Relaxed point defects in Ge4SiSr5Li10O20 (P1)

Each is one defect in a periodic cell, named by the atoms that it adds and removes. Nearby atoms may have rearranged, and its site needn't be the most stable one. Unless it was free, the lattice is the bulk crystal's, which may come from another functional.

One interstitial Li atom (Ge4Li11O20SiSr5), relaxed in r2SCAN with the lattice free:
41
Lattice="2.5893 -4.3998 0.041 -2.6095 -4.4115 -0.0436 -0.3469 -2.1657 -21.063" pbc="T T T"
Ge -1.788 -6.584 -21.048
O -0.126 -3.693 -21.048
Li 0.831 -5.144 -20.223
O -0.632 -6.338 -19.602
Sr 0.791 -8.355 -19.188
Li -1.968 -7.024 -18.095
Li -0.074 -5.813 -17.877
O 1.199 -4.391 -17.937
O -1.702 -5.368 -16.887
O 1.245 -6.747 -16.781
Si -0.751 -9.628 -16.703
Li -0.702 -3.892 -15.85
O 1.26 -4.516 -15.328
Sr -0.421 -6.52 -14.647
O -1.403 -4.16 -14.052
Li -0.69 -9.136 -13.564
O -1.572 -7.584 -12.652
Ge -0.726 -3.381 -12.61
O 1.106 -6.177 -12.546
Li -0.666 -6.26 -11.551
O -1.102 -4.387 -11.218
Sr 1.455 -4.731 -10.436
O -0.16 -6.787 -9.749
Li -1.318 -3.708 -9.416
O -2.296 -5.16 -8.53
Ge -1.262 -6.58 -8.38
O 0.324 -3.623 -8.271
Li 1.307 -5.263 -7.322
O -0.297 -6.402 -6.916
Sr -1.313 -3.841 -6.314
O -0.299 -1.274 -5.656
Li -1.332 -6.839 -5.263
O 0.249 -4.028 -4.384
Ge 1.253 -5.475 -4.204
O 0.251 -6.921 -4.019
Li -1.356 -4.116 -3.149
O -0.327 -0.865 -2.813
Sr 1.207 -2.731 -2.134
O -0.353 -4.559 -1.388
Li 1.211 -5.732 -1.151
O 0.217 -7.313 -0.254
